Relaxed structures from a DFT study of 3-hexyne adsorbed on bare RuO2(110)

They can include metastable forms and reference structures, such as a clean host or a free molecule. Learned potentials proposed many of the starting structures, and made any amorphous part.

A slab (72 O and 36 Ru atoms, net moment 7.8 μB), relaxed in vdW-DF2 with the first 36 atoms held:
108
Lattice="11.6063 0 0 -4.2956 10.7821 0 0 0 34.0362" pbc="T T F"
O 0 0 5.157
O 8.956 1.797 5.157
O 6.306 3.593 5.157
O 3.655 5.391 5.157
O 1.006 7.188 5.157
O -1.644 8.985 5.157
O 2.441 0.748 6.425
Ru 4.477 0.898 6.425
Ru 10.28 0.898 6.425
O 6.514 1.049 6.425
O -0.208 2.545 6.425
Ru 1.828 2.695 6.425
Ru 7.63 2.695 6.425
O 3.865 2.846 6.425
O 8.747 4.342 6.425
Ru -0.822 4.493 6.425
Ru 4.981 4.493 6.425
O 1.214 4.642 6.425
O 6.097 6.139 6.425
Ru 2.331 6.29 6.425
Ru 8.134 6.29 6.425
O -1.436 6.44 6.425
O 3.447 7.936 6.425
Ru -0.32 8.086 6.425
Ru 5.483 8.086 6.425
O 7.519 8.237 6.425
O 0.797 9.732 6.425
Ru -2.969 9.883 6.425
Ru 2.833 9.883 6.425
O 4.869 10.034 6.425
O 0 0 7.691
O 8.956 1.797 7.691
O 6.306 3.593 7.691
O 3.655 5.391 7.691
O 1.006 7.188 7.691
O -1.644 8.985 7.691
O 4.478 0.898 8.368
O 1.828 2.695 8.368
O -0.822 4.492 8.368
O 8.134 6.29 8.368
O 5.483 8.086 8.368
O 2.833 9.883 8.368
Ru 5.804 0 9.62
Ru 3.153 1.797 9.62
Ru 0.503 3.594 9.62
Ru -2.147 5.391 9.62
Ru 6.809 7.188 9.62
Ru 4.158 8.985 9.62
Ru 0.001 0 9.701
O 2.034 0.146 9.673
O 6.923 1.651 9.674
Ru 8.956 1.797 9.702
O -0.617 1.943 9.673
O 4.273 3.448 9.673
Ru 6.306 3.594 9.701
O 8.34 3.74 9.673
O 1.622 5.245 9.674
Ru 3.656 5.391 9.701
O 5.689 5.537 9.673
O -1.027 7.042 9.673
Ru 1.006 7.188 9.702
O 3.039 7.334 9.674
O 7.928 8.839 9.673
Ru -1.645 8.985 9.701
O 0.389 9.131 9.673
O 5.278 10.636 9.673
O 4.479 0.898 10.886
O 1.828 2.695 10.886
O -0.822 4.492 10.887
O 8.134 6.29 10.886
O 5.484 8.087 10.886
O 2.833 9.884 10.887
O 0 0 11.679
O 8.957 1.797 11.68
O 6.307 3.594 11.679
O 3.655 5.391 11.679
O 1.006 7.188 11.68
O -1.644 8.985 11.68
Ru 4.479 0.899 12.805
Ru 1.828 2.696 12.806
Ru -0.822 4.492 12.806
Ru 8.134 6.29 12.806
Ru 5.484 8.087 12.806
Ru 2.833 9.884 12.806
O 2.459 0.773 12.971
Ru 10.282 0.898 13.036
O 6.498 1.024 12.972
O -0.191 2.57 12.972
Ru 7.631 2.696 13.036
O 3.848 2.821 12.971
O 8.765 4.367 12.972
Ru 4.981 4.492 13.036
O 1.198 4.618 12.972
O 6.114 6.164 12.971
Ru 2.331 6.289 13.036
O -1.453 6.415 12.972
O 3.464 7.961 12.972
Ru -0.32 8.087 13.036
O 7.503 8.212 12.971
O 0.814 9.758 12.972
Ru -2.97 9.884 13.036
O 4.853 10.009 12.972
O 0 -0.001 14.153
O 8.957 1.797 14.152
O 6.306 3.594 14.154
O 3.656 5.391 14.154
O 1.005 7.188 14.152
O -1.646 8.985 14.155
